Relaxed crystal structures

K2Zn(CN)4 (Fd-3m), relaxed in r2SCAN:
{"group": "Fd-3m", "origin": 2, "cell": {"a": 12.499}, "sites": [["Zn", "8a", 0.125, 0.125, 0.125], ["K", "16d", 0.5, 0.5, 0.5], ["C", "32e", 0.2172, 0.2172, 0.2172], ["N", "32e", 0.2709, 0.2709, 0.2709]]}

KGa(CN2)2 (I4/mcm), relaxed in r2SCAN:
{"group": "I4/mcm", "cell": {"a": 7.195, "c": 9.46}, "sites": [["K", "4a", 0, 0, 0.25], ["Ga", "4b", 0, 0.5, 0.25], ["C", "8h", 0.1441, 0.6441, 0], ["N", "16l", 0.1494, 0.6494, 0.1291]]}

KSc(CN2)2 (Pbcn), relaxed in r2SCAN:
{"group": "Pbcn", "cell": {"a": 9.461, "b": 7.924, "c": 6.089}, "sites": [["Sc", "4c", 0, 0.1076, 0.25], ["K", "4c", 0, 0.6149, 0.25], ["N", "8d", 0.1431, 0.3075, 0.3571], ["C", "8d", 0.2603, 0.36, 0.3966], ["N", "8d", 0.38, 0.4144, 0.4379]]}

K3NaCa(CN2)3 (R-3m), relaxed in r2SCAN:
{"group": "R-3m", "cell": {"a": 10.832, "c": 6.294}, "sites": [["Na", "3a", 0, 0, 0], ["Ca", "3b", 0, 0, 0.5], ["K", "9d", 0.5, 0, 0.5], ["C", "9e", 0.5, 0, 0], ["N", "18h", 0.1055, 0.211, 0.2617]]}

K4Ca(CN2)3 (R-3m), relaxed in r2SCAN:
{"group": "R-3m", "cell": {"a": 11.046, "c": 6.544}, "sites": [["K", "3a", 0, 0, 0], ["Ca", "3b", 0, 0, 0.5], ["K", "9d", 0.5, 0, 0.5], ["C", "9e", 0.5, 0, 0], ["N", "18h", 0.1059, 0.2118, 0.2712]]}

K7CaSc(CN2)6 (R3m), relaxed in r2SCAN:
{"group": "R3m", "cell": {"a": 10.85, "c": 12.836}, "sites": [["K", "3a", 0, 0, 0], ["Ca", "3a", 0, 0, 0.2582], ["Sc", "3a", 0, 0, 0.7378], ["K", "9b", 0.841, 0.682, 0.4301], ["K", "9b", 0.8294, 0.6588, 0.91], ["C", "9b", 0.8279, 0.6558, 0.158], ["C", "9b", 0.8393, 0.6786, 0.6691], ["N", "9b", 0.8916, 0.7832, 0.1368], ["N", "9b", 0.1096, 0.2192, 0.3598], ["N", "9b", 0.9027, 0.8054, 0.6436], ["N", "9b", 0.0972, 0.1944, 0.8459]]}

K6NaCaSc(CN2)6 (R3m), relaxed in r2SCAN:
{"group": "R3m", "cell": {"a": 10.769, "c": 12.46}, "sites": [["Na", "3a", 0, 0, -0.002], ["Ca", "3a", 0, 0, 0.2521], ["Sc", "3a", 0, 0, 0.7459], ["K", "9b", 0.839, 0.678, 0.4235], ["K", "9b", 0.8284, 0.6568, 0.9103], ["C", "9b", 0.8284, 0.6568, 0.1607], ["C", "9b", 0.839, 0.678, 0.6697], ["N", "9b", 0.8906, 0.7812, 0.128], ["N", "9b", 0.1081, 0.2162, 0.3554], ["N", "9b", 0.9037, 0.8074, 0.6497], ["N", "9b", 0.099, 0.198, 0.8601]]}

K6NaCaSc(CN2)6 (P2/m), relaxed in r2SCAN:
{"group": "P2/m", "cell": {"a": 6.609, "b": 10.624, "c": 6.286, "beta": 109.86}, "sites": [["Na", "1a", 0, 0, 0], ["Ca", "1c", 0, 0, 0.5], ["Sc", "1e", 0.5, 0.5, 0], ["K", "1d", 0.5, 0, 0], ["K", "1f", 0, 0.5, 0.5], ["K", "4o", 0.7387, 0.2622, 0.7264], ["C", "1g", 0.5, 0, 0.5], ["C", "1b", 0, 0.5, 0], ["C", "4o", 0.7495, 0.2537, 0.226], ["N", "2m", 0.3123, 0, 0.3697], ["N", "2n", 0.8029, 0.5, 0.9133], ["N", "4o", 0.8479, 0.1596, 0.2026], ["N", "4o", 0.6517, 0.3482, 0.2515]]}
